Relaxed surfaces of Nb6AlHg (P4/nmm)

Miller indices refer to the conventional cell with roughly a = 3.4 Å, c = 76.8 Å. A slab's termination, or an adsorbate's site, needn't be the most stable one. Unless it was free, the lattice is the bulk crystal's, which may come from another functional.

A (114) slab (30 Al, 30 Hg and 180 Nb atoms), relaxed in r2SCAN with the first 88 atoms held:
240
Lattice="4.7814 0 0 0 77.7614 0 0 0 26.5447" pbc="T T F"
Nb 2.391 68.36 11.102
Nb 2.391 10.875 11.205
Nb 0 49.7 11.198
Nb 2.391 30.965 11.286
Nb 0 69.87 11.289
Nb 0 12.383 11.392
Nb 2.391 51.202 11.385
Hg 0 32.717 11.503
Al 2.391 71.336 11.47
Al 2.391 13.851 11.574
Al 0 52.668 11.566
Hg 2.391 34.69 11.747
Nb 2.391 54.133 11.748
Nb 0 72.799 11.652
Nb 0 15.317 11.756
Nb 2.391 74.328 11.841
Nb 2.391 16.825 11.943
Nb 0 55.639 11.934
Hg 0 36.787 12.007
Nb 0 75.908 12.037
Nb 0 18.444 12.143
Nb 2.391 57.26 12.135
Nb 2.391 77.557 12.241
Nb 2.391 20.064 12.344
Hg 2.391 38.917 12.271
Nb 0 58.878 12.336
Nb 0 1.376 12.437
Nb 0 21.571 12.531
Hg 0 41.014 12.531
Nb 2.391 60.387 12.523
Nb 2.391 2.905 12.627
Al 2.391 23.035 12.712
Al 0 61.853 12.704
Al 0 4.368 12.808
Hg 2.391 42.986 12.775
Nb 0 24.501 12.894
Nb 2.391 63.32 12.886
Nb 2.391 5.833 12.99
Nb 0 44.738 12.993
Nb 2.391 26.004 13.08
Nb 0 64.828 13.073
Nb 0 7.343 13.177
Nb 2.391 46.162 13.169
Nb 0 27.634 13.282
Nb 2.391 66.447 13.274
Nb 2.391 8.963 13.377
Nb 0 47.775 13.369
Nb 2.391 29.247 13.482
Nb 0 68.066 13.474
Nb 0 10.581 13.578
Nb 2.391 49.406 13.571
Nb 0 30.671 13.658
Nb 2.391 69.576 13.661
Nb 2.391 12.089 13.765
Nb 0 50.908 13.757
Al 0 71.042 13.843
Al 0 13.557 13.947
Hg 2.391 32.423 13.876
Al 2.391 52.374 13.939
Nb 2.391 72.505 14.024
Nb 2.391 15.023 14.128
Hg 0 34.396 14.12
Nb 0 53.839 14.12
Nb 0 74.034 14.214
Nb 0 16.531 14.315
Nb 2.391 55.345 14.307
Hg 2.391 36.493 14.38
Nb 2.391 75.614 14.41
Nb 2.391 18.15 14.516
Nb 0 56.966 14.508
Hg 0 38.623 14.644
Nb 0 77.263 14.614
Nb 0 19.77 14.717
Nb 2.391 58.584 14.708
Nb 2.391 1.082 14.81
Nb 2.391 21.277 14.903
Hg 2.391 40.72 14.904
Nb 0 60.093 14.895
Nb 0 2.611 14.999
Al 0 22.741 15.085
Hg 0 42.692 15.148
Al 2.391 61.559 15.077
Al 2.391 4.074 15.18
Nb 2.391 24.207 15.266
Nb 0 63.026 15.259
Nb 0 5.539 15.362
Nb 2.391 44.444 15.365
Nb 0 25.71 15.453
Hg 2.391 44.429 6.961
Hg 2.391 40.838 7.213
Hg 0 42.654 7.158
Al 2.391 23.615 7.633
Al 0 62.491 7.633
Al 0 5.003 7.737
Nb 2.391 20.6 7.733
Nb 0 59.459 7.734
Nb 0 1.965 7.841
Nb 0 19.064 7.787
Nb 2.391 57.93 7.784
Nb 2.391 0.43 7.886
Nb 0 22.074 7.949
Nb 2.391 60.944 7.952
Nb 2.391 3.451 8.067
Hg 2.391 32.495 8.106
Nb 0 24.989 8.243
Nb 2.391 63.869 8.258
Nb 2.391 6.383 8.361
Nb 2.391 26.483 8.404
Nb 0 45.369 8.445
Nb 0 65.396 8.398
Nb 0 7.909 8.502
Nb 2.391 46.892 8.525
Nb 0 28.091 8.747
Nb 2.391 66.995 8.731
Nb 2.391 9.501 8.835
Hg 0 34.185 8.766
Nb 0 48.383 8.819
Nb 0 68.661 8.808
Al 0 71.66 8.836
Nb 0 11.17 8.901
Al 0 14.146 8.929
Nb 2.391 29.638 8.859
Nb 2.391 50.028 8.905
Al 2.391 52.987 8.919
Nb 2.391 70.159 9.021
Nb 2.391 12.655 9.121
Nb 0 31.073 9.118
Hg 2.391 36.267 9.113
Nb 0 51.5 9.111
Nb 2.391 15.568 9.42
Nb 0 54.394 9.415
Nb 2.391 73.083 9.356
Hg 0 38.749 9.5
Nb 0 74.583 9.514
Nb 0 17.053 9.619
Nb 2.391 55.886 9.613
Nb 0 57.515 9.747
Nb 2.391 18.676 9.752
Nb 2.391 76.161 9.762
Nb 0 0.074 9.861
Nb 0 20.337 10.056
Nb 2.391 21.878 10.112
Hg 2.391 41.196 10.138
Nb 2.391 59.178 10.051
Nb 0 60.726 10.107
Nb 2.391 1.678 10.153
Nb 0 3.239 10.211
Hg 0 43.154 10.307
Nb 2.391 44.977 10.333
Al 0 23.297 10.392
Nb 2.391 24.72 10.449
Al 2.391 62.151 10.394
Nb 0 63.596 10.442
Al 2.391 4.669 10.499
Nb 0 6.111 10.547
Nb 0 26.213 10.731
Nb 2.391 65.1 10.729
Nb 2.391 7.615 10.836
Nb 0 46.469 10.847
Nb 0 66.733 10.914
Nb 0 9.247 11.021
Nb 2.391 27.832 10.955
Nb 2.391 48.094 11.052
Nb 0 29.446 11.181
Nb 2.391 64.535 15.404
Nb 2.391 7.046 15.51
Nb 0 45.959 15.473
Nb 2.391 27.309 15.603
Nb 0 66.158 15.622
Nb 0 8.674 15.721
Nb 2.391 47.575 15.693
Nb 0 28.94 15.806
Nb 2.391 67.795 15.813
Nb 2.391 10.302 15.916
Nb 0 49.192 15.92
Nb 0 69.297 16.102
Nb 0 11.797 16.201
Nb 2.391 50.673 16.198
Al 2.391 70.739 16.152
Al 2.391 13.254 16.259
Nb 2.391 30.427 16.32
Hg 0 32.248 16.344
Al 0 52.111 16.255
Nb 0 72.168 16.441
Nb 0 14.675 16.509
Hg 2.391 34.214 16.521
Nb 2.391 53.521 16.506
Nb 2.391 73.729 16.498
Nb 2.391 16.218 16.73
Nb 0 55.056 16.717
Nb 0 17.87 16.755
Nb 2.391 56.706 16.75
Nb 0 75.334 16.79
Nb 2.391 77.011 16.889
Nb 2.391 19.494 17.025
Nb 0 58.329 17.027
Nb 0 0.824 17.136
Hg 0 36.645 17.133
Nb 0 20.989 17.2
Nb 2.391 59.819 17.194
Nb 2.391 2.329 17.295
Nb 0 23.897 17.539
Hg 2.391 39.135 17.534
Nb 0 44.331 17.535
Nb 2.391 62.749 17.514
Nb 2.391 5.252 17.617
Al 2.391 22.395 17.718
Nb 2.391 25.375 17.735
Al 0 61.239 17.712
Nb 0 64.239 17.728
Al 0 3.749 17.816
Nb 0 6.759 17.83
Nb 0 27.011 17.834
Nb 2.391 45.78 17.791
Nb 2.391 65.895 17.795
Nb 2.391 8.388 17.899
Hg 0 41.223 17.882
Nb 0 47.299 17.901
Nb 2.391 28.51 18.129
Nb 0 67.496 18.145
Nb 0 30.034 18.21
Nb 0 10.003 18.251
Nb 2.391 48.919 18.252
Nb 2.391 69.022 18.288
Nb 2.391 11.531 18.384
Nb 0 50.436 18.405
Hg 2.391 42.914 18.542
Nb 2.391 71.954 18.584
Nb 2.391 14.303 18.744
Nb 0 53.189 18.74
Nb 2.391 54.773 18.75
Nb 0 15.884 18.758
Nb 0 73.44 18.81
Nb 2.391 74.977 18.765
Al 0 70.399 18.914
Al 0 12.925 18.955
Al 2.391 51.816 18.961
Hg 0 32.744 19.487
Hg 2.391 34.55 19.454
Hg 2.391 30.956 19.71
